Relaxed crystal structures

Cd3SbI2Cl (Pm), relaxed in r2SCAN+rVV10:
{"group": "Pm", "cell": {"a": 7.022, "b": 4.768, "c": 7.544, "beta": 81.37}, "sites": [["Cd", "1a", 0, 0, 0], ["Cd", "1a", 0.2041, 0, 0.4531], ["Cd", "1b", 0.4943, 0.5, 0.844], ["Sb", "1a", 0.3377, 0, 0.7722], ["I", "1a", 0.8282, 0, 0.3592], ["I", "1b", 0.3613, 0.5, 0.2526], ["Cl", "1b", 0.8497, 0.5, 0.8891]]}

Cd3PI2Cl (Pm), relaxed in r2SCAN+rVV10:
{"group": "Pm", "cell": {"a": 6.915, "b": 4.45, "c": 7.292, "beta": 80.9}, "sites": [["Cd", "1a", 0, 0, 0], ["Cd", "1a", 0.1969, 0, 0.4874], ["Cd", "1b", 0.4601, 0.5, 0.8332], ["P", "1a", 0.3169, 0, 0.7882], ["I", "1a", 0.8267, 0, 0.3721], ["I", "1b", 0.3692, 0.5, 0.2616], ["Cl", "1b", 0.8325, 0.5, 0.8689]]}

Cd3SbCl3 (Pm), relaxed in r2SCAN+rVV10:
{"group": "Pm", "cell": {"a": 6.928, "b": 4.708, "c": 7.057, "beta": 76.42}, "sites": [["Cd", "1a", 0, 0, 0], ["Cd", "1a", 0.2035, 0, 0.4253], ["Cd", "1b", 0.4861, 0.5, 0.8522], ["Sb", "1a", 0.3571, 0, 0.7419], ["Cl", "1a", 0.8618, 0, 0.3609], ["Cl", "1b", 0.3018, 0.5, 0.241], ["Cl", "1b", 0.8292, 0.5, 0.9287]]}

Zn3SbI3 (Pm), relaxed in r2SCAN+rVV10:
{"group": "Pm", "cell": {"a": 7.466, "b": 4.364, "c": 7.125, "beta": 90.14}, "sites": [["Zn", "1a", 0, 0, 0], ["Zn", "1a", 0.2769, 0, 0.5039], ["Zn", "1b", 0.4494, 0.5, 0.9702], ["Sb", "1a", 0.312, 0, 0.8598], ["I", "1a", 0.9512, 0, 0.3645], ["I", "1b", 0.4601, 0.5, 0.3585], ["I", "1b", 0.8068, 0.5, 0.8715]]}

Hg3SbBr2Cl (Pm), relaxed in r2SCAN+rVV10:
{"group": "Pm", "cell": {"a": 6.693, "b": 4.847, "c": 7.148, "beta": 78.46}, "sites": [["Hg", "1a", 0, 0, 0], ["Hg", "1a", 0.1101, 0, 0.4435], ["Hg", "1b", 0.478, 0.5, 0.7687], ["Sb", "1a", 0.3218, 0, 0.7196], ["Br", "1a", 0.7528, 0, 0.3275], ["Br", "1b", 0.2596, 0.5, 0.2106], ["Cl", "1b", 0.8455, 0.5, 0.8139]]}

Hg3SbI3 (Pm), relaxed in r2SCAN+rVV10:
{"group": "Pm", "cell": {"a": 7.295, "b": 4.923, "c": 7.463, "beta": 77.88}, "sites": [["Hg", "1a", 0, 0, 0], ["Hg", "1a", 0.1178, 0, 0.4517], ["Hg", "1b", 0.4457, 0.5, 0.7705], ["Sb", "1a", 0.302, 0, 0.7276], ["I", "1a", 0.7669, 0, 0.3411], ["I", "1b", 0.2853, 0.5, 0.2158], ["I", "1b", 0.827, 0.5, 0.8056]]}

Cd3SbBr2Cl (Pm), relaxed in r2SCAN+rVV10:
{"group": "Pm", "cell": {"a": 6.892, "b": 4.751, "c": 7.26, "beta": 79.2}, "sites": [["Cd", "1a", 0, 0, 0], ["Cd", "1a", 0.2006, 0, 0.4355], ["Cd", "1b", 0.49, 0.5, 0.8463], ["Sb", "1a", 0.3476, 0, 0.755], ["Br", "1a", 0.8397, 0, 0.3566], ["Br", "1b", 0.3282, 0.5, 0.2446], ["Cl", "1b", 0.8435, 0.5, 0.9056]]}

Zn3SbI2Cl (Pm), relaxed in r2SCAN+rVV10:
{"group": "Pm", "cell": {"a": 6.982, "b": 4.329, "c": 7.152, "beta": 88.24}, "sites": [["Zn", "1a", 0, 0, 0], ["Zn", "1a", 0.2681, 0, 0.4847], ["Zn", "1b", 0.4819, 0.5, 0.9348], ["Sb", "1a", 0.3264, 0, 0.8337], ["I", "1a", 0.9209, 0, 0.3593], ["I", "1b", 0.4487, 0.5, 0.3256], ["Cl", "1b", 0.8268, 0.5, 0.906]]}

Hg3SbI2Cl (Pm), relaxed in r2SCAN+rVV10:
{"group": "Pm", "cell": {"a": 6.827, "b": 4.86, "c": 7.442, "beta": 79.66}, "sites": [["Hg", "1a", 0, 0, 0], ["Hg", "1a", 0.1187, 0, 0.4575], ["Hg", "1b", 0.4782, 0.5, 0.7787], ["Sb", "1a", 0.3171, 0, 0.7355], ["I", "1a", 0.751, 0, 0.3337], ["I", "1b", 0.2925, 0.5, 0.2181], ["Cl", "1b", 0.8451, 0.5, 0.8144]]}

Cd3AsI2Cl (Pm), relaxed in r2SCAN+rVV10:
{"group": "Pm", "cell": {"a": 6.943, "b": 4.551, "c": 7.35, "beta": 80.81}, "sites": [["Cd", "1a", 0, 0, 0], ["Cd", "1a", 0.197, 0, 0.4756], ["Cd", "1b", 0.4734, 0.5, 0.833], ["As", "1a", 0.3242, 0, 0.7813], ["I", "1a", 0.8239, 0, 0.3689], ["I", "1b", 0.3645, 0.5, 0.2568], ["Cl", "1b", 0.8395, 0.5, 0.8721]]}
